Relaxed surfaces of Rh2Te3O9 (P63/m)

Miller indices refer to the conventional cell with roughly a = 9.3 Å, c = 7.5 Å. A slab's termination, or an adsorbate's site, needn't be the most stable one. Unless it was free, the lattice is the bulk crystal's, which may come from another functional.

A (10-11) slab (36 O, 8 Rh and 12 Te atoms), relaxed in r2SCAN:
56
Lattice="8.872 0 0 4.436 11.0012 0 0 0 24.6387" pbc="T T F"
O 5.075 0.617 7.226
O 7.21 2.533 7.225
O 8.176 7.846 7.323
Rh 8.742 9.762 7.41
O 7.089 10.653 7.648
O 0.767 1.431 8.125
Te 2.648 1.551 8.076
O 8.016 5.13 8.148
Rh 8.826 3.262 8.191
Te 6.48 1.236 8.354
Te 9.064 6.666 8.495
O 5.343 2.552 9.15
O 1.678 3.908 9.06
O 9.553 9.491 9.135
O 2.979 1.208 9.927
O 8.086 3.14 9.973
O 8.012 7.09 10.029
Te 6.797 4.477 10.544
Te 8.553 9.934 10.737
Rh 4.454 2.213 10.87
Te 1.739 4.07 10.95
O 3.682 4.159 10.891
O 10.445 5.956 10.927
O 5.261 0.39 11.136
O 5.979 3.216 11.816
Rh 8.852 6.816 11.805
O 9.651 8.754 11.816
O 8.015 5.005 11.911
O 5.293 5.997 12.727
O 3.657 2.247 12.823
Rh 4.456 4.185 12.833
O 7.329 7.786 12.823
O 8.047 10.612 13.502
O 2.863 5.045 13.711
O 9.626 6.842 13.748
Te 11.569 6.931 13.689
Rh 8.854 8.788 13.769
Te 4.755 1.067 13.902
Te 6.511 6.524 14.094
O 5.296 3.912 14.61
O 5.222 7.861 14.665
O 10.329 9.793 14.711
O 3.755 1.51 15.504
O 7.965 8.449 15.489
O 11.63 7.093 15.579
Te 4.244 4.335 16.144
Te 6.828 9.766 16.285
Rh 4.482 7.739 16.448
O 5.292 5.872 16.491
O 12.541 9.57 16.513
Te 10.66 9.451 16.563
O 6.219 0.348 16.991
Rh 4.566 1.24 17.229
O 5.132 3.155 17.316
O 6.098 8.468 17.414
O 8.233 10.384 17.412

A (11-22) slab (72 O, 16 Rh and 24 Te atoms), relaxed in r2SCAN:
112
Lattice="11.8619 0 0 0 15.3668 0 0 0 28.0705" pbc="T T F"
O 1.555 3.704 7.238
O 7.133 4.793 7.495
O 4.691 3.804 7.577
O 11.01 5.19 7.737
Rh 3.18 2.672 7.762
Rh 8.993 5.197 7.879
O 4.584 1.278 8.111
Te 6.402 3.203 8.272
Te 0.181 3.805 8.525
O 9.288 6.867 8.746
O 5.534 14.157 9.059
O 8.917 3.833 9.25
Te 11.027 7.414 9.39
O 2.607 2.636 9.606
O 1.068 5.056 9.647
Te 4.627 0.271 9.739
O 5.963 3.845 10.018
O 10.195 8.999 9.98
O 6.285 1.112 10.22
O 10.274 11.802 10.165
O 7.692 12.968 10.525
Rh 11.554 10.317 10.623
O 3.64 12.816 10.58
Rh 5.673 12.85 10.584
Te 3.398 3.906 10.842
O 10.836 6.401 11.005
O 0.95 8.746 10.962
O 10.907 3.708 11.148
Te 9.123 4.324 11.119
Te 2.953 11.204 11.243
O 1.112 11.664 11.183
Te 8.773 11.585 11.262
Rh 6.312 2.566 11.544
Rh 0.426 5.115 11.523
O 8.414 2.58 11.56
O 4.318 2.534 11.754
O 5.775 14.233 11.926
O 5.823 11.437 12.044
O 1.897 3.766 12.073
O 1.94 6.442 12.064
Te 7.527 14.992 12.28
O 11.095 10.31 12.5
O 9.502 12.804 12.552
Te 1.127 8.081 12.727
O 2.823 8.881 12.995
O 6.668 1.215 13.065
O 6.643 3.896 13.144
O 3.048 11.721 13.076
O 4.212 5.012 13.525
Rh 8.155 2.561 13.631
O 0.14 5.149 13.594
Rh 2.214 5.096 13.642
Te 0.023 11.688 13.615
O 9.557 3.991 13.842
Te 5.744 11.954 13.858
O 7.528 14.17 13.992
O 9.56 1.197 14.078
Te 11.344 3.413 14.213
O 7.531 11.376 14.229
Rh 3.012 10.271 14.428
Rh 8.933 12.806 14.439
Te 5.203 3.678 14.455
O 5.086 10.217 14.476
O 1.014 10.354 14.545
O 10.445 11.471 14.926
O 2.179 3.646 14.995
O 10.421 14.152 15.005
O 2.404 6.486 15.075
Te 4.099 7.286 15.344
O 7.586 2.563 15.519
O 5.994 5.057 15.57
Te 9.561 0.374 15.79
O 11.265 3.93 16.027
O 3.286 8.925 16.006
O 3.33 11.601 15.998
O 11.313 1.134 16.145
O 0.908 12.833 16.317
Rh 4.8 10.252 16.548
O 8.674 12.787 16.511
Rh 10.776 12.801 16.526
Te 8.315 3.782 16.808
Te 2.273 4.163 16.828
O 4.114 3.702 16.888
O 6.182 11.659 16.922
Te 7.965 11.043 16.951
O 4.276 6.621 17.109
O 6.252 8.965 17.065
Te 1.828 11.46 17.229
Rh 5.534 5.05 17.448
O 9.396 2.398 17.545
Rh 11.415 2.517 17.486
O 1.586 2.551 17.49
O 6.814 3.564 17.905
O 10.803 14.254 17.85
O 6.893 6.368 18.09
O 11.125 11.521 18.052
Te 0.6 15.096 18.332
O 4.159 10.311 18.424
O 2.619 12.73 18.464
Te 6.061 7.953 18.681
O 8.171 11.534 18.821
O 11.554 1.21 19.012
O 7.8 8.5 19.324
Te 5.045 11.561 19.545
Te 10.686 12.164 19.798
O 0.643 14.088 19.959
Rh 8.095 10.17 20.192
O 6.078 10.177 20.334
Rh 2.046 12.695 20.309
O 0.535 11.563 20.494
O 9.955 10.574 20.575
O 3.671 11.663 20.833

A (0001) slab (36 O, 8 Rh and 12 Te atoms), relaxed in r2SCAN:
56
Lattice="8.872 0 0 -4.436 7.6834 0 0 0 31.2273" pbc="T T F"
Rh 0 5.122 7.867
O -1.479 4.058 8.108
O 1.661 4.373 8.108
O -0.182 6.935 8.108
O 3.539 1.234 9.888
O 6.034 2.449 9.888
Te 1.906 3.62 9.92
O 3.735 4.001 9.888
Te -2.254 4.223 9.92
Te 0.348 7.524 9.92
O -0.729 3.735 10.958
O 1.566 5.185 10.958
O -0.837 6.447 10.958
Rh 4.436 2.561 11.102
Rh 0 5.122 12.178
O 5.162 1.059 12.269
O 2.772 2.684 12.269
O 5.374 3.941 12.269
O 0.753 3.801 13.641
O -1.52 5.131 13.641
O 0.767 6.435 13.641
Te 4.118 0.358 13.677
Te 6.503 3.387 13.677
Te 2.687 3.938 13.677
O 5.224 1.156 14.996
O 2.825 2.581 14.996
O 5.258 3.946 14.996
Rh 0 5.122 15.031
Rh 4.436 2.561 16.196
O -0.822 3.737 16.231
O 1.611 5.103 16.231
O -0.788 6.527 16.231
O 3.669 1.249 17.586
O 5.956 2.553 17.586
Te 1.749 3.745 17.55
O 3.683 3.882 17.586
Te -2.067 4.296 17.55
Te 0.318 7.326 17.55
Rh 4.436 2.561 19.049
O -0.938 3.742 18.958
O 1.664 5 18.958
O -0.726 6.625 18.958
Rh 0 5.122 20.126
O 5.273 1.237 20.269
O 2.87 2.498 20.269
O 5.165 3.948 20.269
Te 4.088 0.159 21.307
Te 6.69 3.461 21.307
O 0.701 3.682 21.34
Te 2.53 4.063 21.307
O -1.598 5.235 21.34
O 0.897 6.45 21.34
O 4.618 0.748 23.119
O 2.775 3.31 23.119
O 5.915 3.625 23.119
Rh 4.436 2.561 23.36
